Relaxed structures: P21/m HfTe3(001) on Imma Zn2SnO4(001) [spinel (100)]

5 cells of HfTe3(001) on 3 of Zn2SnO4(001), with [100] along [100]; the film is strained by +1.4% and −4.8% in the plane and +1.8% along its normal. The learned potential PET-MAD placed the film on the substrate, for up to three pairs of terminations. DFT then relaxed up to 6 Å on each side of the interface, with the rest of the substrate held and the rest of the film rigid, and the same atoms of each slab alone.

The interface (20 Hf, 144 O, 36 Sn, 60 Te and 72 Zn atoms), relaxed in r2SCAN+rVV10:
332
Lattice="5.9844 0 0 0 18.7079 0 0 0 57.6" pbc="T T F"
O 1.336 4.676 6.89
O 4.644 4.676 6.886
O 1.336 10.912 6.89
O 4.644 10.912 6.886
O 1.336 17.148 6.89
O 4.644 17.148 6.886
O 1.316 1.557 6.952
O 4.663 1.557 6.951
O 1.316 7.793 6.952
O 4.663 7.793 6.951
O 1.316 14.029 6.952
O 4.663 14.028 6.951
Sn 5.982 3.121 7.099
Sn 5.983 6.23 7.098
Sn 5.982 9.357 7.099
Sn 5.983 12.466 7.098
Sn 5.982 15.593 7.099
Sn 5.983 18.701 7.098
Zn 2.992 4.674 8.067
Zn 2.992 10.91 8.067
Zn 2.992 17.146 8.067
O 5.979 0.104 9.105
Zn 1.52 1.557 9.098
Zn 4.455 1.558 9.093
O 5.981 3.012 9.105
O 5.979 6.34 9.105
Zn 1.52 7.793 9.098
Zn 4.455 7.794 9.093
O 5.981 9.248 9.105
O 5.979 12.576 9.105
Zn 1.52 14.029 9.098
Zn 4.455 14.03 9.093
O 5.981 15.484 9.105
O 2.989 0.082 9.219
O 2.988 3.032 9.221
O 2.989 6.318 9.219
O 2.988 9.268 9.221
O 2.989 12.554 9.219
O 2.988 15.504 9.221
Zn -0.001 4.676 10.131
Zn -0.001 10.912 10.131
Zn -0.001 17.148 10.131
Sn 2.992 -0.001 11.271
O 1.601 1.558 11.265
O 4.383 1.558 11.267
Sn 2.993 3.117 11.271
O 1.602 4.675 11.311
O 4.38 4.677 11.311
Sn 2.992 6.235 11.271
O 1.601 7.794 11.265
O 4.383 7.793 11.267
Sn 2.993 9.353 11.271
O 1.602 10.911 11.311
O 4.38 10.913 11.311
Sn 2.992 12.471 11.271
O 1.601 14.03 11.265
O 4.383 14.029 11.267
Sn 2.993 15.589 11.271
O 1.602 17.147 11.311
O 4.38 17.148 11.311
Zn 0 1.559 12.495
Zn 0 7.795 12.495
Zn 0 14.031 12.495
O 2.992 3.224 13.311
O 2.992 6.13 13.311
O 2.992 9.46 13.311
O 2.992 12.366 13.311
O 2.992 15.695 13.311
O 2.992 18.602 13.311
Zn 1.496 4.677 13.438
Zn 4.488 4.677 13.438
Zn 1.496 10.913 13.438
Zn 4.488 10.913 13.438
Zn 1.496 17.149 13.438
Zn 4.488 17.149 13.438
O 0 3.224 13.564
O 0 6.13 13.564
O 0 9.46 13.564
O 0 12.366 13.564
O 0 15.695 13.564
O 0 18.602 13.564
Zn 2.992 1.559 14.381
Zn 2.992 7.795 14.381
Zn 2.992 14.031 14.381
Sn 0 0 15.602
O 1.399 1.559 15.608
O 4.585 1.559 15.608
Sn 0 3.118 15.602
O 1.399 4.677 15.597
O 4.585 4.677 15.597
Sn 0 6.236 15.602
O 1.399 7.795 15.608
O 4.585 7.795 15.608
Sn 0 9.354 15.602
O 1.399 10.913 15.597
O 4.585 10.913 15.597
Sn 0 12.472 15.602
O 1.399 14.031 15.608
O 4.585 14.031 15.608
Sn 0 15.59 15.602
O 1.399 17.149 15.597
O 4.585 17.149 15.597
Zn 2.992 4.677 16.824
Zn 2.992 10.913 16.824
Zn 2.992 17.149 16.824
O 0 0.106 17.64
O 0 3.013 17.64
O 0 6.342 17.64
O 0 9.248 17.64
O 0 12.577 17.64
O 0 15.484 17.64
Zn 1.496 1.559 17.767
Zn 4.488 1.559 17.767
Zn 1.496 7.795 17.767
Zn 4.488 7.795 17.767
Zn 1.496 14.031 17.767
Zn 4.488 14.031 17.767
O 2.992 0.106 17.894
O 2.992 3.013 17.894
O 2.992 6.342 17.894
O 2.992 9.248 17.894
O 2.992 12.577 17.894
O 2.992 15.484 17.894
Zn 0 4.677 18.71
Zn 0 10.913 18.71
Zn 0 17.149 18.71
Sn 2.992 0 19.932
O 1.593 1.559 19.927
O 4.391 1.559 19.927
Sn 2.992 3.118 19.932
O 1.593 4.677 19.938
O 4.391 4.677 19.938
Sn 2.992 6.236 19.932
O 1.593 7.795 19.927
O 4.391 7.795 19.927
Sn 2.992 9.354 19.932
O 1.593 10.913 19.938
O 4.391 10.913 19.938
Sn 2.992 12.472 19.932
O 1.593 14.031 19.927
O 4.391 14.031 19.927
Sn 2.992 15.59 19.932
O 1.593 17.149 19.938
O 4.391 17.149 19.938
Zn 0 1.559 21.154
Zn 0 7.795 21.154
Zn 0 14.031 21.154
O 2.992 3.224 21.97
O 2.992 6.13 21.97
O 2.992 9.46 21.97
O 2.992 12.366 21.97
O 2.992 15.695 21.97
O 2.992 18.602 21.97
Zn 1.496 4.677 22.097
Zn 4.488 4.677 22.097
Zn 1.496 10.913 22.097
Zn 4.488 10.913 22.097
Zn 1.496 17.149 22.097
Zn 4.488 17.149 22.097
O 0 3.224 22.224
O 0 6.13 22.224
O 0 9.46 22.224
O 0 12.366 22.224
O 0 15.695 22.224
O 0 18.602 22.224
Zn 2.992 1.559 23.04
Zn 2.992 7.795 23.04
Zn 2.992 14.031 23.04
Sn 0 0 24.262
O 1.399 1.559 24.268
O 4.585 1.559 24.268
Sn 0 3.118 24.262
O 1.399 4.677 24.256
O 4.585 4.677 24.256
Sn 0 6.236 24.262
O 1.399 7.795 24.268
O 4.585 7.795 24.268
Sn 0 9.354 24.262
O 1.399 10.913 24.256
O 4.585 10.913 24.256
Sn 0 12.472 24.262
O 1.399 14.031 24.268
O 4.585 14.031 24.268
Sn 0 15.59 24.262
O 1.399 17.149 24.256
O 4.585 17.149 24.256
Zn 2.992 4.677 25.484
Zn 2.992 10.913 25.484
Zn 2.992 17.149 25.484
O 0 0.1 26.299
O 0 2.998 26.294
O 0 6.356 26.294
O 0 9.254 26.299
O -0.001 12.581 26.302
O 5.984 15.481 26.302
Zn 1.492 1.544 26.42
Zn 4.493 1.545 26.42
Zn 1.492 7.81 26.419
Zn 4.493 7.809 26.42
Zn 1.492 14.031 26.437
Zn 4.491 14.031 26.437
O 2.993 0.104 26.545
O 2.992 2.993 26.504
O 2.992 6.361 26.503
O 2.993 9.25 26.544
O 2.991 12.584 26.55
O 2.991 15.478 26.551
Zn 0 4.677 27.324
Zn 0 10.917 27.369
Zn 0 17.145 27.37
Sn 2.991 3.128 28.522
O 1.603 4.677 28.514
O 4.38 4.676 28.51
Sn 2.992 6.225 28.521
O 1.618 1.561 28.604
O 4.366 1.562 28.608
O 1.619 7.793 28.603
O 4.366 7.792 28.608
Sn 2.993 9.363 28.575
O 1.603 10.909 28.581
O 4.381 10.912 28.579
Sn 2.991 12.464 28.581
O 1.611 14.031 28.64
O 4.37 14.031 28.641
Sn 2.991 15.598 28.582
O 1.603 17.152 28.582
O 4.381 17.15 28.581
Sn 2.993 18.699 28.577
Zn 0.008 1.556 29.922
Zn 0.011 7.798 29.92
Zn 5.982 14.031 29.99
O 2.994 3.334 30.582
Zn 1.334 4.677 30.636
Zn 4.651 4.676 30.629
O 2.995 6.019 30.582
O 2.989 12.275 30.647
O 2.989 15.786 30.648
O 2.999 9.491 30.659
Zn 1.33 10.916 30.717
Zn 4.652 10.919 30.716
Zn 1.33 17.146 30.718
Zn 4.652 17.144 30.717
O 2.997 18.571 30.66
O 5.984 3.251 30.839
O 5.983 6.103 30.836
O 5.983 9.464 30.861
O 5.983 12.352 30.937
O 5.983 15.709 30.937
O 5.982 18.599 30.864
Zn 3.042 1.61 31.291
Zn 3.057 7.744 31.284
Zn 2.985 14.03 31.341
Te 1.497 2.746 33.679
Te 4.449 2.736 33.669
Te 1.496 6.578 33.682
Te 4.446 6.582 33.668
Te 1.542 10.308 33.742
Te 4.405 10.308 33.745
Te 1.485 14.019 33.72
Te 4.465 14.014 33.724
Te 1.542 17.726 33.743
Te 4.404 17.72 33.744
Hf 2.97 4.66 35.32
Hf 2.972 0.909 35.41
Hf 2.971 8.412 35.41
Hf 2.972 12.163 35.421
Hf 2.973 15.868 35.422
Te 5.96 4.661 36.525
Te 5.963 0.915 36.557
Te 5.961 8.407 36.556
Te 5.963 12.146 36.563
Te 5.962 15.884 36.563
Te 2.974 2.809 37.621
Te 2.972 6.513 37.621
Te 2.972 10.274 37.665
Te 2.973 14.015 37.67
Te 2.972 17.757 37.666
Hf 5.96 2.789 38.8
Hf 5.96 6.531 38.8
Hf 5.96 10.273 38.8
Hf 5.96 14.014 38.8
Hf 5.96 17.756 38.8
Te 1.43 0.887 40.486
Te 4.529 0.955 40.521
Te 1.43 4.629 40.486
Te 4.529 4.697 40.521
Te 1.43 8.37 40.486
Te 4.529 8.438 40.521
Te 1.43 12.112 40.486
Te 4.529 12.18 40.521
Te 1.43 15.854 40.486
Te 4.529 15.921 40.521
Te 2.962 2.763 43.933
Te 2.962 6.504 43.933
Te 2.962 10.246 43.933
Te 2.962 13.987 43.933
Te 2.962 17.729 43.933
Te 0.089 2.807 43.977
Te 0.089 6.549 43.977
Te 0.089 10.29 43.977
Te 0.089 14.032 43.977
Te 0.089 17.773 43.977
Hf 1.54 0.911 45.663
Hf 1.54 4.652 45.663
Hf 1.54 8.394 45.663
Hf 1.54 12.135 45.663
Hf 1.54 15.877 45.663
Te 4.528 0.922 46.825
Te 4.528 4.664 46.825
Te 4.528 8.405 46.825
Te 4.528 12.147 46.825
Te 4.528 15.889 46.825
Te 1.54 2.784 47.887
Te 1.54 6.525 47.887
Te 1.54 10.267 47.887
Te 1.54 14.008 47.887
Te 1.54 17.75 47.887
Hf 4.53 2.789 49.055
Hf 4.53 6.531 49.055
Hf 4.53 10.272 49.055
Hf 4.53 14.014 49.055
Hf 4.53 17.755 49.055
Te 3.092 0.923 50.763
Te 5.979 0.916 50.752
Te 3.092 4.664 50.763
Te 5.979 4.658 50.752
Te 3.092 8.406 50.763
Te 5.979 8.399 50.752
Te 3.092 12.147 50.763
Te 5.979 12.141 50.752
Te 3.092 15.889 50.763
Te 5.979 15.883 50.752

The strained slab of P21/m HfTe3(001) alone (20 Hf and 60 Te atoms), relaxed in r2SCAN+rVV10:
80
Lattice="5.9844 0 0 0 18.7079 0 0 0 30.24" pbc="T T F"
Te 1.559 2.792 6.574
Te 4.38 2.785 6.577
Te 1.559 6.534 6.574
Te 4.38 6.527 6.577
Te 1.559 10.276 6.574
Te 4.38 10.269 6.577
Te 1.559 14.017 6.574
Te 4.38 14.01 6.577
Te 1.559 17.759 6.574
Te 4.38 17.752 6.577
Hf 2.969 0.918 8.306
Hf 2.969 4.659 8.306
Hf 2.969 8.401 8.306
Hf 2.969 12.143 8.306
Hf 2.969 15.884 8.306
Te 5.958 0.917 9.435
Te 5.958 4.659 9.435
Te 5.958 8.4 9.435
Te 5.958 12.142 9.435
Te 5.958 15.883 9.435
Te 2.969 2.789 10.539
Te 2.969 6.531 10.539
Te 2.969 10.272 10.539
Te 2.969 14.014 10.539
Te 2.969 17.755 10.539
Hf 5.956 2.787 11.685
Hf 5.956 6.528 11.685
Hf 5.956 10.27 11.685
Hf 5.956 14.011 11.685
Hf 5.956 17.753 11.685
Te 1.426 0.885 13.371
Te 4.525 0.952 13.406
Te 1.426 4.626 13.371
Te 4.525 4.694 13.406
Te 1.426 8.368 13.371
Te 4.525 8.436 13.406
Te 1.426 12.109 13.371
Te 4.525 12.177 13.406
Te 1.426 15.851 13.371
Te 4.525 15.919 13.406
Te 2.958 2.76 16.819
Te 2.958 6.501 16.819
Te 2.958 10.243 16.819
Te 2.958 13.984 16.819
Te 2.958 17.726 16.819
Te 0.085 2.804 16.862
Te 0.085 6.546 16.862
Te 0.085 10.287 16.862
Te 0.085 14.029 16.862
Te 0.085 17.77 16.862
Hf 1.535 0.908 18.548
Hf 1.535 4.649 18.548
Hf 1.535 8.391 18.548
Hf 1.535 12.133 18.548
Hf 1.535 15.874 18.548
Te 4.523 0.92 19.71
Te 4.523 4.661 19.71
Te 4.523 8.403 19.71
Te 4.523 12.144 19.71
Te 4.523 15.886 19.71
Te 1.536 2.781 20.772
Te 1.536 6.522 20.772
Te 1.536 10.264 20.772
Te 1.536 14.005 20.772
Te 1.536 17.747 20.772
Hf 4.526 2.786 21.94
Hf 4.526 6.528 21.94
Hf 4.526 10.269 21.94
Hf 4.526 14.011 21.94
Hf 4.526 17.753 21.94
Te 3.088 0.92 23.648
Te 5.975 0.913 23.637
Te 3.088 4.661 23.648
Te 5.975 4.655 23.637
Te 3.088 8.403 23.648
Te 5.975 8.397 23.637
Te 3.088 12.145 23.648
Te 5.975 12.138 23.637
Te 3.088 15.886 23.648
Te 5.975 15.88 23.637

The interface (20 Hf, 144 O, 36 Sn, 60 Te and 72 Zn atoms), relaxed in r2SCAN+rVV10:
332
Lattice="5.9844 0 0 0 18.7079 0 0 0 57.6" pbc="T T F"
Zn 2.978 4.676 6.708
Zn 2.978 10.912 6.708
Zn 2.978 17.148 6.708
O 5.98 0.123 6.957
O 5.983 2.992 6.958
O 5.98 6.359 6.957
O 5.983 9.228 6.958
O 5.98 12.595 6.957
O 5.983 15.464 6.958
O 2.989 0.202 7.147
Zn 1.309 1.557 7.1
Zn 4.669 1.558 7.093
O 2.989 2.913 7.145
O 2.989 6.438 7.147
Zn 1.309 7.793 7.1
Zn 4.669 7.794 7.093
O 2.989 9.149 7.145
O 2.989 12.674 7.147
Zn 1.309 14.029 7.1
Zn 4.669 14.03 7.093
O 2.989 15.385 7.145
Zn 5.981 4.676 7.823
Zn 5.981 10.912 7.823
Zn 5.981 17.148 7.823
O 1.63 4.675 9.183
O 4.353 4.677 9.186
O 1.63 10.911 9.183
O 4.353 10.913 9.186
O 1.63 17.147 9.183
O 4.353 17.149 9.186
Sn 2.992 0.018 9.257
O 1.607 1.558 9.259
O 4.376 1.558 9.26
Sn 2.992 3.098 9.256
Sn 2.992 6.254 9.257
O 1.607 7.794 9.259
O 4.376 7.794 9.26
Sn 2.992 9.334 9.256
Sn 2.992 12.49 9.257
O 1.607 14.03 9.259
O 4.376 14.03 9.26
Sn 2.992 15.569 9.256
Zn 0.001 1.558 10.457
Zn 0.001 7.794 10.457
Zn 0.001 14.03 10.457
O 2.992 3.232 11.289
O 2.992 6.123 11.289
O 2.992 9.468 11.289
O 2.992 12.359 11.289
O 2.992 15.704 11.289
O 2.992 18.595 11.289
Zn 1.496 4.677 11.383
Zn 4.488 4.677 11.383
Zn 1.496 10.913 11.383
Zn 4.488 10.913 11.383
Zn 1.496 17.149 11.383
Zn 4.488 17.149 11.383
O 0 3.224 11.51
O 0 6.13 11.51
O 0 9.46 11.51
O 0 12.366 11.51
O 0 15.695 11.51
O 0 18.602 11.51
Zn 2.992 1.559 12.327
Zn 2.992 7.795 12.327
Zn 2.992 14.031 12.327
Sn 0 0 13.548
Sn 0 3.118 13.548
O 1.399 4.677 13.543
O 4.585 4.677 13.543
Sn 0 6.236 13.548
Sn 0 9.354 13.548
O 1.399 10.913 13.543
O 4.585 10.913 13.543
Sn 0 12.472 13.548
Sn 0 15.59 13.548
O 1.399 17.149 13.543
O 4.585 17.149 13.543
O 1.399 1.559 13.554
O 4.585 1.559 13.554
O 1.399 7.795 13.554
O 4.585 7.795 13.554
O 1.399 14.031 13.554
O 4.585 14.031 13.554
Zn 2.992 4.677 14.77
Zn 2.992 10.913 14.77
Zn 2.992 17.149 14.77
O 0 0.106 15.586
O 0 3.013 15.586
O 0 6.342 15.586
O 0 9.248 15.586
O 0 12.577 15.586
O 0 15.484 15.586
Zn 1.496 1.559 15.713
Zn 4.488 1.559 15.713
Zn 1.496 7.795 15.713
Zn 4.488 7.795 15.713
Zn 1.496 14.031 15.713
Zn 4.488 14.031 15.713
O 2.992 0.106 15.84
O 2.992 3.013 15.84
O 2.992 6.342 15.84
O 2.992 9.248 15.84
O 2.992 12.577 15.84
O 2.992 15.484 15.84
Zn 0 4.677 16.656
Zn 0 10.913 16.656
Zn 0 17.149 16.656
Sn 2.992 0 17.878
O 1.593 1.559 17.872
O 4.391 1.559 17.872
Sn 2.992 3.118 17.878
O 1.593 4.677 17.884
O 4.391 4.677 17.884
Sn 2.992 6.236 17.878
O 1.593 7.795 17.872
O 4.391 7.795 17.872
Sn 2.992 9.354 17.878
O 1.593 10.913 17.884
O 4.391 10.913 17.884
Sn 2.992 12.472 17.878
O 1.593 14.031 17.872
O 4.391 14.031 17.872
Sn 2.992 15.59 17.878
O 1.593 17.149 17.884
O 4.391 17.149 17.884
Zn 0 1.559 19.1
Zn 0 7.795 19.1
Zn 0 14.031 19.1
O 2.992 3.224 19.916
O 2.992 6.13 19.916
O 2.992 9.46 19.916
O 2.992 12.366 19.916
O 2.992 15.695 19.916
O 2.992 18.602 19.916
Zn 1.496 4.677 20.043
Zn 4.488 4.677 20.043
Zn 1.496 10.913 20.043
Zn 4.488 10.913 20.043
Zn 1.496 17.149 20.043
Zn 4.488 17.149 20.043
O 0 3.224 20.17
O 0 6.13 20.17
O 0 9.46 20.17
O 0 12.366 20.17
O 0 15.695 20.17
O 0 18.602 20.17
Zn 2.992 1.559 20.986
Zn 2.992 7.795 20.986
Zn 2.992 14.031 20.986
Sn 0 0 22.208
O 1.399 1.559 22.214
O 4.585 1.559 22.214
Sn 0 3.118 22.208
O 1.399 4.677 22.202
O 4.585 4.677 22.202
Sn 0 6.236 22.208
O 1.399 7.795 22.214
O 4.585 7.795 22.214
Sn 0 9.354 22.208
O 1.399 10.913 22.202
O 4.585 10.913 22.202
Sn 0 12.472 22.208
O 1.399 14.031 22.214
O 4.585 14.031 22.214
Sn 0 15.59 22.208
O 1.399 17.149 22.202
O 4.585 17.149 22.202
Zn 2.992 4.677 23.43
Zn 2.992 10.913 23.43
Zn 2.992 17.149 23.43
O 0 0.106 24.246
O 0 3.013 24.246
O 0 6.342 24.246
O 0 9.248 24.246
O 0 12.577 24.246
O 0 15.484 24.246
Zn 1.496 1.559 24.373
Zn 4.488 1.559 24.373
Zn 1.496 7.795 24.373
Zn 4.488 7.795 24.373
Zn 1.496 14.031 24.373
Zn 4.488 14.031 24.373
O 2.992 0.106 24.5
O 2.992 3.013 24.5
O 2.992 6.342 24.5
O 2.992 9.248 24.5
O 2.992 12.577 24.5
O 2.992 15.484 24.5
Zn 0 4.677 25.316
Zn 0 10.913 25.316
Zn 0 17.149 25.316
Sn 2.992 0.001 26.544
O 1.601 1.558 26.513
O 4.384 1.558 26.515
Sn 2.992 3.114 26.541
O 1.599 4.671 26.546
O 4.387 4.67 26.547
Sn 2.992 6.224 26.533
O 1.609 7.788 26.495
O 4.377 7.787 26.496
Sn 2.993 9.351 26.524
O 1.607 10.915 26.524
O 4.38 10.915 26.525
Sn 2.993 12.479 26.525
O 1.607 14.04 26.498
O 4.379 14.041 26.499
Sn 2.992 15.602 26.537
O 1.598 17.154 26.551
O 4.388 17.154 26.552
Zn 0.001 1.556 27.714
Zn 0.002 7.77 27.654
Zn 0.001 14.061 27.667
O 2.994 3.203 28.588
O 2.995 6.142 28.574
O 2.997 9.446 28.559
O 2.997 12.386 28.562
O 2.995 15.683 28.581
O 2.994 18.623 28.592
Zn 1.525 4.668 28.73
Zn 4.47 4.668 28.722
O 0.008 6.134 28.728
O 0.008 9.457 28.659
Zn 1.53 10.917 28.666
Zn 4.468 10.917 28.662
O 0.008 12.374 28.673
Zn 1.525 17.156 28.744
Zn 4.47 17.156 28.735
O 0.008 3.214 28.769
O 0.008 15.69 28.751
O 0.008 18.613 28.779
Zn 2.988 1.56 29.731
Zn 2.993 7.797 29.668
Zn 2.992 14.03 29.684
Sn 0.001 6.257 30.736
Sn 0.007 9.35 30.652
Sn 0.007 12.472 30.67
Sn 5.981 0.002 30.796
Sn 5.983 3.122 30.785
O 4.637 7.823 30.842
O 1.332 10.908 30.807
O 4.664 10.908 30.794
Sn -0.001 15.572 30.764
O 1.353 1.565 30.946
O 4.63 1.566 30.921
O 1.328 4.704 30.885
O 4.656 4.704 30.86
O 1.357 7.821 30.862
O 1.357 14.001 30.883
O 4.636 13.998 30.862
O 1.327 17.13 30.9
O 4.654 17.129 30.872
Te 3.116 3.55 33.84
Te 3.16 11.035 33.807
Te 3.109 18.517 33.845
Te 0.007 3.504 33.933
Te 0.001 7.233 33.918
Te 3.111 7.281 33.876
Te 0.009 11.045 33.947
Te 0.002 14.831 33.919
Te 3.106 14.79 33.873
Te 0.008 18.534 33.936
Hf 4.482 1.674 35.593
Hf 4.494 5.401 35.593
Hf 4.506 9.156 35.584
Hf 4.5 12.913 35.585
Hf 4.489 16.66 35.594
Te 1.534 1.677 36.747
Te 1.535 5.411 36.744
Te 1.54 9.16 36.733
Te 1.54 12.906 36.735
Te 1.533 16.651 36.747
Te 4.522 3.543 37.841
Te 4.525 7.287 37.831
Te 4.521 11.033 37.829
Te 4.524 14.778 37.834
Te 4.521 18.519 37.843
Hf 1.533 3.547 38.988
Hf 1.533 7.289 38.988
Hf 1.533 11.031 38.988
Hf 1.533 14.772 38.988
Hf 1.533 18.514 38.988
Te 2.987 1.645 40.674
Te 0.102 1.713 40.709
Te 2.987 5.387 40.674
Te 0.102 5.455 40.709
Te 2.987 9.129 40.674
Te 0.102 9.196 40.709
Te 0.102 12.938 40.709
Te 2.987 12.87 40.674
Te 2.987 16.612 40.674
Te 0.102 16.68 40.709
Te 4.519 3.521 44.122
Te 4.519 7.262 44.122
Te 4.519 11.004 44.122
Te 4.519 14.745 44.122
Te 4.519 18.487 44.122
Te 1.646 3.565 44.165
Te 1.646 7.306 44.165
Te 1.646 11.048 44.165
Te 1.646 14.79 44.165
Te 1.646 18.531 44.165
Hf 3.097 1.669 45.851
Hf 3.097 5.41 45.851
Hf 3.097 9.152 45.851
Hf 3.097 12.893 45.851
Hf 3.097 16.635 45.851
Te 0.1 1.68 47.013
Te 0.1 5.422 47.013
Te 0.1 9.164 47.013
Te 0.1 12.905 47.013
Te 0.1 16.647 47.013
Te 3.098 3.542 48.075
Te 3.098 7.283 48.075
Te 3.098 11.025 48.075
Te 3.098 14.766 48.075
Te 3.098 18.508 48.075
Hf 0.102 3.547 49.243
Hf 0.102 7.289 49.243
Hf 0.102 11.03 49.243
Hf 0.102 14.772 49.243
Hf 0.102 18.513 49.243
Te 1.552 1.674 50.94
Te 1.552 5.416 50.94
Te 1.552 9.157 50.94
Te 1.552 12.899 50.94
Te 1.552 16.64 50.94
Te 4.649 1.681 50.951
Te 4.649 5.422 50.951
Te 4.649 9.164 50.951
Te 4.649 12.905 50.951
Te 4.649 16.647 50.951
